Relaxed structures: MgSc on amorphous Al2O3

The learned potential PET-MAD made the oxide and the electrode by melting and quenching. DFT then relaxed the atoms toward forces of 0.1 eV/Å.

A periodic stack of oxide and electrode (Al58Mg25O87Sc25), relaxed in r2SCAN:
195
Lattice="10.5 0 0 0 10.5 0 0 0 27.807" pbc="T T T"
Al 3.27 9.311 0.021
O 1.014 6.826 0.299
O 8.938 2.426 0.374
O 4.647 10.192 0.409
Al 8.707 10.242 0.404
Al 1.741 3.043 0.533
O 8.879 8.454 0.488
O 6.596 6.704 0.551
O 3.526 2.565 0.71
O 9.22 5.976 0.689
Al 4.83 1.342 0.767
O 0.366 4.088 1.085
Al 5.227 5.809 1.237
O 1.965 9.485 1.173
O 1.188 1.51 1.477
Al 0.288 5.745 1.556
O 3.538 6.337 1.58
Al 7.808 7.484 1.554
O 8.379 0.437 2
Al 8.88 2.141 2.126
O 5.782 1.296 2.24
O 6.994 8.764 2.454
O 5.8 4.98 2.615
O 7.694 3.342 2.69
Al 2.066 9.491 2.924
Al 6.812 10.441 3.021
O 1.032 6.18 3.069
O 7.883 6.673 3.146
Al 1.018 1.302 3.249
Al 2.805 6.468 3.195
O 10.096 2.355 3.337
Al 6.295 2.495 3.418
Al 7.837 4.95 3.479
O 0.419 10.015 3.5
O 2.715 0.504 3.561
O 2.714 8.115 3.856
Al 6.711 7.887 4.123
O 9.482 4.836 4.167
O 3.367 5.149 4.225
O 7.216 1.244 4.3
Al 5.197 4.989 4.252
O 5.867 9.528 4.345
O 5.039 3.16 4.439
Al 0.148 6.062 4.677
O 5.325 6.789 4.658
Al 10.387 3.26 4.89
O 1.323 2.064 4.975
O 6.915 4.753 4.991
Al 0.06 9.47 5.157
Al 2.529 0.833 5.32
O 0.455 7.691 5.36
O 0.931 4.706 5.587
Al 2.388 8.209 5.732
O 7.585 7.832 5.762
O 8.997 2.722 5.916
Al 2.651 4.868 5.874
O 1.68 9.858 5.896
Al 5.232 10.061 5.879
O 9.139 10.213 5.878
O 4.177 1.008 5.965
Al 7.85 1.242 5.98
Al 4.884 2.64 6.137
Al 7.728 3.919 6.326
O 2.952 6.578 6.344
Al 4.687 7.088 6.314
O 4.128 8.755 6.316
O 6.577 2.605 6.674
O 6.734 10.425 6.736
O 3.612 3.697 6.76
Al 8.03 9.23 6.894
Al 7.503 6.696 7.197
O 8.445 5.214 7.268
O 5.776 6.388 7.461
O 8.034 8.048 8.22
Mg 9.835 4.437 8.615
Mg 2.992 3.234 8.797
Mg 9.726 0.784 9.074
Mg 5.362 5.8 9.368
Mg 2.103 0.186 9.456
Mg 7.306 2.434 9.915
Sc 7.689 8.593 10.183
Mg 2.12 5.61 10.441
Mg 4.74 0.934 10.789
Sc 3.841 8.373 10.889
Sc 0.197 2.967 11.118
Sc 8.059 5.198 11.216
Sc 0.656 8.385 11.26
Sc 4.697 3.887 11.56
Mg 9.351 0.189 12.166
Mg 1.935 0.762 12.483
Sc 5.918 6.769 12.502
Mg 6.329 9.878 12.633
Sc 7.476 2.616 12.95
Sc 0.089 5.56 12.891
Sc 8.632 7.899 13.154
Sc 2.89 6.552 13.278
Mg 3.64 9.316 13.771
Mg 2.395 3.593 13.978
Mg 4.872 1.56 14.151
Sc 10.136 2.368 14.38
Mg 5.387 4.458 14.401
Sc 0.616 8.781 14.369
Mg 8.216 5.147 14.683
Mg 7.957 10.457 14.982
Mg 2.288 0.918 15.538
Sc 5.746 8.067 15.494
Sc 0.615 5.789 15.97
Mg 3.619 5.946 16.168
Sc 7.582 2.565 16.492
Sc 8.647 7.66 16.479
Sc 2.521 8.628 16.609
Mg 4.028 3.02 16.858
Mg 10.18 0.024 17.011
Sc 5.28 0.152 17.066
Mg 0.882 2.902 17.22
Sc 6.363 5.401 17.156
Sc 9.143 4.869 18.251
Sc 0.237 7.877 18.616
Sc 4.724 7.861 18.584
Mg 2.506 0.266 18.678
Mg 2.307 5.285 18.741
Sc 7.592 9.304 18.849
Mg 9.176 2.049 19.258
Sc 6.04 2.867 19.36
Al 7.123 6.253 19.747
O 5.999 7.64 20.266
O 10.482 7.535 20.592
O 2.634 5.7 20.68
O 5.025 3.852 20.83
O 8.003 9.276 20.996
O 6.626 1.821 21.051
O 8.198 6.184 21.244
Al 1.211 6.517 21.36
Al 9.118 4.536 21.495
Al 8.968 7.805 21.511
Al 7.147 0.23 21.692
Al 4.1 5.126 21.696
Al 5.674 8.1 21.949
Al 6.197 3.254 22.171
O 5.511 9.889 22.219
O 0.252 5.197 22.31
O 4.33 6.942 22.3
O 8.131 3.502 22.716
O 1.673 7.641 22.668
O 3.049 4.337 22.949
O 5.73 4.799 22.935
O 7.888 0.705 23.149
O 9.4 7.716 23.233
O 5.104 2.218 23.34
O 6.728 7.62 23.319
Al 4.754 0.419 23.425
Al 1.411 4.778 23.608
Al 3.114 7.138 23.644
O 3.04 0.878 23.832
Al 8.37 2.157 23.893
Al 3.203 2.787 23.906
Al 5.981 6.121 23.97
Al 0.449 7.635 24.139
O 1.445 3.163 24.304
O 3.477 8.756 24.488
O 1.677 6.263 24.587
Al 8.183 7.665 24.586
O 0.686 9.455 24.601
O 4.445 6.44 24.803
Al 2.332 10.073 24.839
O 9.779 1.531 24.888
O 5.495 0.385 25.052
O 8.256 9.397 25.177
Al 5.554 2.164 25.251
O 7.276 2.521 25.273
O 7.219 6.185 25.302
Al 9.78 10.291 25.352
O 4.047 3.084 25.456
Al 0.368 2.763 25.616
O 9.79 7.358 25.657
Al 4.494 7.903 25.724
Al 6.73 9.955 25.921
O 10.052 4.16 26.134
O 6.002 8.449 26.199
O 2.398 10.246 26.59
O 1.287 2.068 26.907
Al 6.739 5.637 26.909
Al 7.46 2.398 27.098
Al 4.087 3.623 27.144
O 3.434 7.694 27.11
O 7.473 0.479 27.164
O 5.632 2.315 27.225
O 10.159 10.367 27.153
O 7.601 4.214 27.342
O 2.537 4.537 27.43
O 5.067 5.086 27.406
Al 9.933 7.306 27.379
Al 9.362 4.176 27.713
Al 1.216 0.47 27.801
Al 2.647 6.249 27.752

A periodic stack of oxide and electrode (Al58Mg25O87Sc25), relaxed in r2SCAN:
195
Lattice="10.5 0 0 0 10.5 0 0 0 26.8704" pbc="T T T"
O 9.888 0.917 -0.001
O 2.34 1.713 0.305
O 7.103 2.454 0.342
O 6.748 7.504 0.517
O 2.134 9.766 0.633
Al 2.098 7.907 0.736
Al 8.229 1.147 0.819
Al 0.266 9.908 0.894
O 4.01 8.01 1.05
O 0.244 3.108 1.218
O 5.061 3.553 1.22
Al 6.874 4.153 1.175
Al 1.382 4.586 1.309
O 2.219 6.278 1.499
O 0.459 8.223 1.634
Al 2.381 0.734 1.74
O 10.351 5.33 2.015
O 6.436 5.547 2.332
Al 7.08 7.179 2.273
O 0.785 0.413 2.436
O 8.598 0.709 2.437
Al 9.664 3.754 2.442
O 7.926 3.715 2.531
Al 4.073 3.28 2.667
O 2.562 4.188 2.739
Al 10.385 6.942 2.685
Al 4.381 8.223 2.756
O 3.587 1.533 2.888
O 8.663 7.265 3.08
O 6.103 8.463 3.069
Al 2.617 5.91 3.166
Al 9.96 1.014 3.468
O 4.064 6.723 3.703
O 3.616 9.465 3.765
O 10.066 2.768 3.854
Al 6.818 4.45 3.897
O 1.202 6.633 3.921
O 5.016 3.75 4.123
Al 4.128 0.625 4.32
Al 6.299 9.247 4.705
O 5.902 0.502 4.759
O 9.24 5.275 4.808
O 6.73 6.051 4.868
Al 8.426 6.838 4.904
O 9.882 0.284 5.098
O 7.545 3.202 5.064
Al 9.285 3.619 5.241
Al 5.079 6.568 5.24
O 7.779 8.619 5.285
O 9.959 7.663 5.634
O 5.05 8.319 5.631
Al 3.379 9.004 5.64
Al 0.977 6.79 5.671
Al 9.302 9.272 5.843
O 3.322 0.266 5.88
Al 6.755 1.822 5.857
Al 4.257 3.709 5.887
O 2.677 2.937 6.178
O 4.221 5.439 6.237
O 2.302 7.822 6.237
O 5.379 2.581 6.624
O 10.187 2.968 6.584
O 1.311 5.406 6.653
Al 9.878 1.151 6.806
O 7.978 1.173 6.929
Al 2.78 1.398 7.249
Al 1.276 3.72 7.26
O 1.042 0.954 7.473
O 9.535 9.833 7.475
Sc 2.951 6.142 7.875
Mg 5.416 2.565 8.632
Mg 0.308 8.861 8.683
Sc 8.004 10.461 8.79
Mg 8.021 6.866 9.172
Mg 5.194 8.386 9.337
Sc 0.975 1.318 9.523
Sc 2.818 3.675 10.01
Mg 4.022 0.515 10.091
Sc 5.585 5.341 10.059
Mg 0.48 6.024 10.105
Mg 8.266 2.872 10.267
Sc 9.276 8.321 11.342
Sc 1.858 9.119 11.334
Sc 3.338 6.337 11.676
Mg 6.782 0.264 11.756
Sc 5.366 2.931 11.759
Sc 9.79 0.686 11.976
Mg 0.325 3.628 12.001
Sc 8.178 5.402 12.106
Sc 6.276 7.83 12.129
Sc 2.444 1.485 12.55
Sc 0.728 6.596 13.103
Sc 4.184 9.773 13.529
Mg 7.93 2.841 13.644
Mg 5.397 5.252 13.606
Sc 2.602 4.072 14.13
Mg 8.616 7.52 14.303
Sc 0.912 9.527 14.267
Mg 0.134 1.946 14.621
Mg 5.305 2.084 14.752
Sc 3.058 7.134 15.035
Sc 7.644 10.446 14.958
Mg 6.013 7.77 15.087
Mg 10.076 4.8 15.22
Mg 2.794 1.01 15.852
Sc 7.047 5.013 16.029
Mg 0.019 7.482 16.361
Mg 8.668 2.632 16.72
Mg 4.253 3.993 16.737
Mg 4.958 9.746 16.695
Mg 10.038 0.009 16.922
Mg 1.261 3.035 17.179
Mg 1.949 5.772 17.602
Mg 4.823 6.815 17.627
Sc 7.804 7.893 17.742
Sc 2.19 9.022 17.732
Sc 6.272 1.592 17.936
Sc 9.606 4.86 18.652
Sc 6.683 4.551 19.062
Al 3.384 0.584 19.405
O 2.011 9.874 19.627
O 4.834 1.877 19.692
O 7.699 8.619 19.654
O 7.347 0.845 19.814
Al 8.796 2.335 20.116
O 9.871 0.821 20.151
O 10.205 3.584 20.175
O 2.41 2.001 20.278
O 4.926 4.455 20.263
Al 8.544 10.016 20.347
Al 7.558 7.043 20.548
O 4.603 10.073 20.607
Al 5.843 0.827 20.725
Al 3.847 3.105 20.661
Al 0.676 10.23 20.686
Al 1.211 3.175 20.928
O 5.563 7.192 20.933
O 10.034 8.936 21.023
O 2.47 4.384 21.264
O 7.184 5.158 21.366
Al 5.466 5.54 21.492
Al 4.671 8.593 21.521
O 8.45 2.55 21.997
O 8.15 10.156 22.1
O 6.139 1.499 22.26
O 8.005 7.486 22.272
O 1.148 0.027 22.439
O 4.048 2.894 22.526
Al 8.175 4.231 22.486
O 3.229 8.533 22.588
Al 9.248 8.744 22.636
O 0.789 2.789 22.665
Al 3.237 4.416 22.843
Al 7.792 1.133 23.031
O 5.608 8.931 23.012
O 4.725 5.398 23.09
O 9.585 4.916 23.325
Al 1.729 9.08 23.305
Al 0.502 1.275 23.53
Al 6.976 8.033 23.619
O 0.252 8.169 23.608
Al 5.148 1.978 23.668
Al 0.511 4.08 23.842
Al 4.176 9.388 24.038
O 9.374 0.834 24.081
O 7.29 4.304 24.059
O 2.08 4.933 24.065
O 4.077 0.678 24.212
O 8.3 8.9 24.399
O 6.67 1.11 24.533
Al 5.676 5.056 24.639
O 6.58 6.742 24.804
O 2.522 9.479 24.84
O 1.431 1.53 24.984
O 5.063 3.34 25.081
Al 8.775 4.632 25.095
O 10.174 3.525 25.34
Al 0.087 7.631 25.31
O 5.197 8.978 25.521
Al 9.017 10.227 25.485
O 9.339 6.396 25.575
Al 2.878 0.643 25.704
Al 2.608 5.575 25.703
Al 6.064 0.031 25.808
O 4.36 6.024 25.803
O 1.666 7.094 25.983
Al 7.723 6.701 26.179
O 10.197 9.085 26.206
Al 0.76 2.455 26.485
O 4.747 0.895 26.644
O 1.949 4.243 26.578
O 7.567 4.965 26.581
Al 5.082 7.536 26.554
O 7.6 10.323 26.648
Al 5.36 2.53 26.661

A periodic stack of oxide and electrode (Al58Mg25O87Sc25), relaxed in r2SCAN:
195
Lattice="10.5 0 0 0 10.5 0 0 0 27.6254" pbc="T T T"
O 8.392 8.447 0.203
O 6.239 0.081 0.435
O 0.688 0.906 0.446
O 5.777 7.495 0.558
O 8.337 2.042 0.68
Al 6.447 5.909 0.718
Al 9.446 7.189 0.885
Al 6.73 8.908 0.867
Al 2.305 1.261 1.25
Al 3.333 5.979 1.313
Al 9.87 1.628 1.406
O 4.917 5.011 1.388
Al 1.976 8.646 1.482
O 8.008 6.361 1.706
O 0.45 7.671 1.826
Al 7.151 0.986 1.855
O 3.023 2.695 1.973
O 5.934 2.204 2.174
Al 4.689 3.37 2.313
O 2.034 5.154 2.32
O 3.154 7.546 2.323
O 2.28 10.254 2.282
O 6.948 9.583 2.549
O 8.863 0.883 2.741
O 0.486 2.314 2.69
Al 0.997 6.391 3.056
Al 2.121 3.449 3.354
Al 8.231 5.926 3.354
O 9.973 5.645 3.471
O 3.943 4.022 3.818
O 7.91 4.285 3.944
Al 2.18 0.061 4.029
Al 10.054 1.34 3.951
Al 6.804 8.823 4.122
Al 3.492 7.696 4.17
O 5.344 7.832 4.31
O 2.517 1.74 4.386
O 7.916 7.348 4.378
O 1.637 7.239 4.464
O 0.465 10.398 4.545
Al 9.811 4.256 4.628
O 1.151 4.184 4.776
O 3.182 9.375 4.838
O 9.748 2.532 5.15
O 5.345 2.003 5.284
Al 4.234 4.722 5.377
O 3.753 6.423 5.517
Al 7.329 4.095 5.636
O 6.932 9.911 5.562
Al 3.685 1.994 5.674
O 5.897 5.139 5.822
O 8.854 5.155 6.026
Al 5.412 7.039 5.969
Al 6.575 1.129 6.096
Al 8.5 6.918 6.055
O 9.969 7.88 6.096
Al 10.466 9.614 6.089
Al 1.156 7.168 6.191
O 7.659 2.522 6.408
O 3.29 3.604 6.389
Al 1.556 4.029 6.54
Al 3.312 9.496 6.688
O 9.585 0.324 6.909
O 3.412 0.74 6.873
O 6.984 7.356 6.885
O 4.798 8.536 6.926
O 1.563 8.886 6.871
Al 9.489 2.118 6.981
O 1.353 5.698 7.105
O 0.64 2.836 7.442
Al 6.473 9.194 7.446
O 6.176 0.531 7.745
Sc 4.258 1.123 8.738
Mg 6.774 6.646 8.996
Sc 1.052 9.281 9.077
Sc 7.793 0.79 9.235
Mg 1.362 5.751 9.162
Mg 8.46 3.984 9.28
Sc 0.518 2.173 9.558
Mg 4.222 8.68 9.756
Mg 9.484 7.183 10.235
Mg 5.726 3.402 10.391
Mg 4.126 5.948 10.798
Mg 7.175 8.818 11.056
Sc 2.453 0.281 11.232
Mg 5.485 0.751 11.559
Mg 10.207 4.486 11.558
Mg 1.708 7.597 11.653
Sc 2.891 3.292 11.831
Sc 10.027 10.052 11.84
Mg 8.164 2.264 12.116
Sc 6.979 5.757 12.07
Mg 4.71 8.405 12.784
Sc 9.234 7.54 13.433
Sc 0.579 2.033 13.505
Sc 5.653 3.051 13.774
Sc 0.989 5.339 13.934
Sc 3.59 0.492 14.036
Sc 4.076 5.813 13.955
Sc 7.034 10.143 13.991
Sc 8.413 4.544 14.467
Sc 1.895 8.376 14.629
Mg 2.961 3.231 15.175
Sc 6.762 7.064 15.167
Mg 8.352 1.771 15.447
Mg 10.124 10.014 15.354
Mg 0.277 3.451 16.37
Mg 9.673 6.855 16.364
Sc 4.408 8.61 16.387
Sc 5.401 1.381 16.573
Mg 5.284 4.706 16.595
Mg 2.15 5.947 16.561
Sc 2.322 0.54 16.724
Sc 7.651 9.531 17.102
Mg 8.029 3.654 17.651
Sc 1.261 8.516 18.147
Mg 2.865 3.297 18.159
Mg 10.085 1.184 18.283
Mg 7.09 6.673 18.448
Mg 0.039 5.456 18.935
Sc 3.761 6.528 18.907
Sc 4.243 9.767 19.464
Al 8.389 10.031 19.992
O 10.017 0.26 20.067
Al 8.032 2.495 20.334
O 6.983 6.386 20.486
O 0.885 8.513 20.534
O 9.684 6.044 20.684
O 2.721 10.431 20.71
O 2.857 6.195 20.772
O 6.796 3.739 20.949
Al 2.628 8 20.938
O 5.772 9.247 20.871
O 4.877 1.431 21.03
Al 0.933 10.475 21.048
O 7.578 0.883 21.053
Al 8.127 5.1 21.161
Al 9.945 7.7 21.236
O 1.27 1.849 21.285
O 9.213 3.446 21.339
O 8.426 8.639 21.289
Al 3.052 1.6 21.438
O 3.515 3.478 21.39
Al 6.768 7.875 21.358
Al 5.278 3.116 21.503
Al 6.055 0.279 21.688
Al 2.72 4.95 21.978
Al 0.243 3.019 22.063
O 1 4.644 22.409
O 2.873 8.027 22.738
O 0.804 10.059 22.811
O 8.379 5.638 22.918
O 0.087 7.409 22.906
O 6.054 7.419 23.005
O 3.034 1.292 23.241
Al 10.207 5.715 23.193
O 5.588 0.104 23.347
O 5.434 2.913 23.26
O 3.795 5.439 23.368
Al 4.268 7.187 23.532
O 0.261 2.359 23.708
Al 1.336 8.471 23.71
Al 1.449 0.816 23.929
Al 4.585 1.519 24.121
Al 7.182 6.389 24.059
Al 4.848 4.24 24.309
O 6.05 5.339 24.789
Al 5.542 9.553 24.81
O 10.381 5.117 24.861
O 4.331 8.169 25.048
O 1.955 9.662 24.987
O 3.864 3.02 25.137
O 1.664 7.152 25.119
Al 0.15 3.261 25.252
O 8.344 6.869 25.348
O 7.067 9.201 25.408
O 4.727 0.422 25.574
O 1.321 1.489 25.667
Al 2.776 8.209 26.028
Al 8.537 8.616 26.012
O 9.998 9.525 25.953
O 9.086 3.461 26.073
Al 8.942 5.346 26.166
Al 2.64 2.586 26.269
O 1.518 3.972 26.322
Al 1.261 5.825 26.301
Al 0.937 10.315 26.491
O 6.131 2.528 26.64
Al 5.209 1.164 27.094
Al 7.651 3.124 27.081
O 7.489 4.922 27.283
O 10.172 6.125 27.262
O 2.66 6.467 27.354
O 2.105 9.15 27.429
O 3.414 1.511 27.479

A periodic stack of oxide and electrode (Al58Mg25O87Sc25), relaxed in r2SCAN:
195
Lattice="10.5 0 0 0 10.5 0 0 0 26.834" pbc="T T T"
O 8.229 3.136 0.244
O 8.305 0.473 0.305
Al 5.189 5.062 0.424
Al 7.939 6.981 0.45
O 5.526 3.21 0.469
O 3.539 5.245 1.076
O 0.742 6.544 1.139
O 4.695 0.776 1.225
Al 2.237 7.707 1.197
O 1.516 3.841 1.318
O 3.914 8.645 1.258
Al 0.913 2.226 1.429
Al 3.026 10.286 1.363
Al 6.969 3.224 1.482
O 7.035 8.284 1.562
O 1.558 9.282 1.928
Al 8.704 0.77 1.982
O 2.318 1.33 2.14
O 6.508 4.816 2.104
O 8.672 6.655 2.078
Al 5.396 8.315 2.137
O 7.171 1.7 2.449
Al 2.315 5.059 2.414
O 10.064 1.836 2.581
Al 10.315 6.32 2.614
O 9.256 9.782 2.614
Al 5.606 0.868 2.736
O 2.599 6.83 2.785
Al 8.339 8.327 2.854
O 5.607 9.703 3.24
O 5.221 7.025 3.383
Al 2.987 2.245 3.528
O 3.284 3.981 3.484
O 0.727 5.118 3.54
Al 0.69 9.188 3.542
Al 6.498 5.726 3.66
O 10.081 7.727 3.748
O 4.616 1.67 3.935
Al 10.465 1.599 4.346
Al 3.467 7.388 4.261
O 7.621 8.375 4.524
O 2.228 8.762 4.489
O 1.633 2.111 4.644
O 7.913 5.852 4.837
O 0.137 10.39 4.788
O 5.726 4.724 4.894
Al 6.05 9.181 4.911
Al 4.022 4.488 5.043
Al 1.189 5.304 5.245
O 2.936 5.897 5.269
Al 9.025 7.274 5.299
O 9.207 2.247 5.418
O 6.349 0.321 5.548
O 4.467 8.512 5.493
Al 4.992 1.641 5.786
O 0.068 6.417 5.931
O 3.785 3.062 6.012
Al 2.954 9.45 5.973
O 3.437 0.638 6.229
Al 7.75 1.327 6.169
Al 7.067 4.75 6.248
Al 2.246 2.175 6.444
O 6.512 2.616 6.436
O 1.11 3.947 6.447
O 9.537 8.464 6.614
Al 10.401 10.188 6.599
Al 9.981 3.126 6.95
O 8.665 4.328 7.015
O 8.752 0.271 7.11
O 0.669 1.413 7.068
O 1.515 9.156 7.092
Al 0.389 7.458 7.396
Mg 8.434 9.088 8.233
Sc 1.592 4.893 8.435
Mg 6.154 2.921 8.535
Mg 5.397 5.894 8.529
Mg 3.905 0.801 8.984
Sc 8.55 4.927 8.991
Sc 0.661 1.551 9.181
Sc 1.914 9.06 9.295
Mg 6.574 0.129 10.01
Mg 3.42 3.404 10.061
Mg 0.114 6.92 10.175
Mg 7.128 7.632 10.609
Mg 8.325 2.259 10.856
Mg 9.688 9.774 10.947
Sc 3.245 6.425 11.044
Sc 0.379 3.886 11.202
Sc 6.14 4.704 11.434
Mg 4.477 9.271 11.522
Mg 2.413 0.989 11.646
Mg 5.155 1.846 12.452
Sc 9.047 5.987 12.603
Mg 1.611 8.751 12.566
Mg 2.892 3.987 12.839
Sc 7.311 10.322 13.109
Sc 10.45 1.265 13.224
Sc 5.955 7.221 13.464
Sc 7.96 3.236 13.706
Mg 9.55 8.702 14.181
Mg 2.797 6.566 14.431
Sc 0.299 4.095 14.729
Sc 4.268 9.476 14.714
Sc 5.141 4.433 14.772
Sc 2.885 1.832 14.893
Sc 7.945 5.804 15.449
Sc 5.967 1.39 15.473
Mg 1.321 9.841 15.785
Sc 8.977 1.346 15.959
Sc 7.286 9.01 16.16
Mg 0.178 7.005 16.267
Sc 5.222 6.867 16.804
Mg 2.894 4.522 16.924
Mg 1.072 1.968 17.265
Mg 9.955 4.49 17.632
Sc 6.689 3.708 17.667
Sc 3.997 0.419 17.766
Mg 2.563 7.87 18.032
Sc 9.922 9.422 18.203
Mg 8.044 6.839 18.31
Mg 7.188 0.422 18.533
O 9.303 5.504 19.399
O 3.003 0.705 19.683
O 7.307 3.533 19.714
O 0.152 0.172 19.755
Sc 5.603 8.534 19.753
Al 10.256 6.953 19.984
O 1.98 8.367 19.985
Al 1.725 10.08 20.19
O 8.07 1.138 20.367
Al 8.759 4.203 20.423
O 10.307 3.154 20.54
Al 9.757 1.418 20.6
Al 6.643 2.146 20.689
O 4.994 2.852 20.774
O 1.162 5.955 20.77
Al 3.573 1.808 20.904
Al 2.564 7.178 21.201
O 2.63 3.303 21.295
Al 1.114 4.208 21.27
O 6.583 7.517 21.279
O 3.759 5.893 21.547
O 4.153 8.374 21.564
Al 4.308 4.207 21.738
O 9.642 7.269 21.749
O 1.844 10.362 21.973
O 8.63 4.508 22.089
Al 5.176 6.87 22.223
Al 8.044 7.917 22.254
O 4.155 0.844 22.365
O 9.802 1.05 22.379
O 5.859 5.11 22.374
Al 3.46 9.703 22.505
O 6.752 1.778 22.576
O 1.84 7.615 22.799
O 7.839 9.504 22.804
Al 0.37 6.567 22.88
Al 8.127 0.664 22.979
O 0.722 4.739 22.954
Al 7.473 5.171 23.081
Al 0.78 0.601 23.198
Al 5.177 1.849 23.438
O 4.442 3.452 23.42
O 7.695 6.841 23.656
O 1.327 2.057 24.12
O 5.169 6.772 24.065
O 3.411 9.204 24.168
Al 5.176 4.897 24.279
Al 0.626 3.701 24.377
O 0.205 7.157 24.543
Al 1.693 8.357 24.568
O 0.99 10.099 24.626
O 6.977 4.454 24.658
O 8.304 0.732 24.774
O 9.514 3.262 24.962
Al 6.577 7.453 25.041
O 4.992 1.157 25.099
Al 4.381 9.938 25.402
O 5.979 9.209 25.465
O 1.285 4.797 25.63
Al 1.709 1.087 25.652
O 4.243 4.75 25.72
Al 8.381 4.367 25.778
Al 7.681 9.88 25.846
Al 9.082 1.787 26.05
O 8.118 8.191 25.963
Al 0.451 6.377 26.144
O 1.962 7.651 26.214
O 2.854 2.488 26.323
O 9.141 5.805 26.402
O 2.96 10.492 26.406
Al 2.675 4.264 26.613
O 6.372 6.314 26.597
O 0.307 1.541 26.724
Al 4.493 1.93 26.672
